Relaxed surfaces of NaNi2Al (P63/mmc)

Miller indices refer to the conventional cell with roughly a = 4.1 Å, c = 10.2 Å. A slab's termination, or an adsorbate's site, needn't be the most stable one. Unless it was free, the lattice is the bulk crystal's, which may come from another functional.

A (0001) slab (4 Al, 4 Na and 8 Ni atoms), relaxed in r2SCAN with the first 8 atoms held:
16
Lattice="4.0871 0 0 -2.0436 3.5395 0 0 0 32.9369" pbc="T T F"
Ni 0 2.36 12.518
Al 0 0 12.756
Ni 2.044 1.18 12.995
Na 0 2.36 15.311
Ni 2.044 1.18 17.626
Al 0 0 17.865
Ni 0 2.36 18.103
Na 2.044 1.18 20.419
Al 0 0 7.443
Ni 2.044 1.18 7.472
Ni 0 2.36 7.837
Na 2.044 1.18 10.196
Ni 0 2.36 22.64
Al 0 0 22.961
Ni 2.044 1.18 23.282
Na 0 2.36 25.298

A (0001) slab (8 Al, 8 Na and 16 Ni atoms), relaxed in r2SCAN:
32
Lattice="4.0871 0 0 0 7.0791 0 0 0 35.2527" pbc="T T F"
Na 2.044 1.011 7.686
Ni 0 2.332 9.658
Al 2.044 3.539 9.787
Ni 2.044 5.926 9.771
Al 0 0.008 10.091
Ni 0 4.71 10.059
Ni 2.044 1.21 10.319
Na 0 2.441 12.495
Na 2.044 5.851 12.531
Ni 2.044 1.197 14.808
Ni 0 4.733 14.84
Al 0 0.015 15.055
Al 2.044 3.555 15.085
Ni 0 2.373 15.308
Ni 2.044 5.917 15.323
Na 2.044 1.195 17.613
Na 0 4.734 17.639
Ni 0 2.378 19.93
Ni 2.044 5.913 19.944
Al 0 0.016 20.167
Al 2.044 3.555 20.198
Ni 2.044 1.194 20.413
Ni 0 4.736 20.445
Na 0 2.312 22.722
Na 2.044 5.98 22.758
Ni 0 4.75 24.934
Ni 2.044 1.171 25.193
Al 2.044 3.547 25.161
Al 0 -0.001 25.466
Ni 0 2.386 25.481
Ni 2.044 5.872 25.595
Na 0 4.55 27.566
